Relaxed crystal structures

RbIn3O5 (Pnma), relaxed in r2SCAN:
{"group": "Pnma", "cell": {"a": 9.888, "b": 3.316, "c": 16.7}, "sites": [["Rb", "4c", 0.0351, 0.25, 0.1296], ["In", "4c", 0.1087, 0.25, 0.6602], ["In", "4c", 0.1868, 0.25, 0.3185], ["In", "4c", 0.3486, 0.25, 0.9879], ["O", "4c", 0.0232, 0.25, 0.4245], ["O", "4c", 0.2211, 0.25, 0.8864], ["O", "4c", 0.2297, 0.25, 0.5546], ["O", "4c", 0.3034, 0.25, 0.2138], ["O", "4c", 0.4318, 0.25, 0.7728]]}

Sr3GeO5 (I4cm), relaxed in r2SCAN:
{"group": "I4cm", "cell": {"a": 6.878, "c": 11.27}, "sites": [["Sr", "4a", 0, 0, 0], ["Sr", "8c", 0.1804, 0.6804, 0.2411], ["Ge", "4b", 0.5, 0, 0.4899], ["O", "4a", 0, 0, 0.2303], ["O", "8c", 0.1406, 0.6406, 0.5869], ["O", "8c", 0.1407, 0.6407, 0.8928]]}

Sn3GeO5 (P21), relaxed in r2SCAN:
{"group": "P2_1", "cell": {"a": 5.392, "b": 10.031, "c": 5.498, "beta": 93.49}, "sites": [["Sn", "2a", 0.0002, 0, 0.0042], ["Sn", "2a", 0.0592, 0.7475, 0.5074], ["Sn", "2a", 0.4724, 0.2474, 0.0554], ["Ge", "2a", 0.4535, 0.0237, 0.5594], ["O", "2a", 0.1711, 0.6674, 0.8574], ["O", "2a", 0.2388, 0.5762, 0.3614], ["O", "2a", 0.2818, 0.0888, 0.799], ["O", "2a", 0.3212, 0.094, 0.2869], ["O", "2a", 0.4235, 0.8492, 0.5583]]}

Pb3GeO5 (P21), relaxed in r2SCAN:
{"group": "P2_1", "cell": {"a": 5.314, "b": 10.552, "c": 5.543, "beta": 93.17}, "sites": [["Pb", "2a", 0.0058, 0, 0.019], ["Pb", "2a", 0.0146, 0.7332, 0.4953], ["Pb", "2a", 0.476, 0.2487, 0.0526], ["Ge", "2a", 0.4758, 0.0082, 0.5536], ["O", "2a", 0.1248, 0.6936, 0.8933], ["O", "2a", 0.2, 0.5434, 0.4029], ["O", "2a", 0.3332, 0.0691, 0.8109], ["O", "2a", 0.3296, 0.0904, 0.3058], ["O", "2a", 0.4265, 0.8446, 0.5323]]}
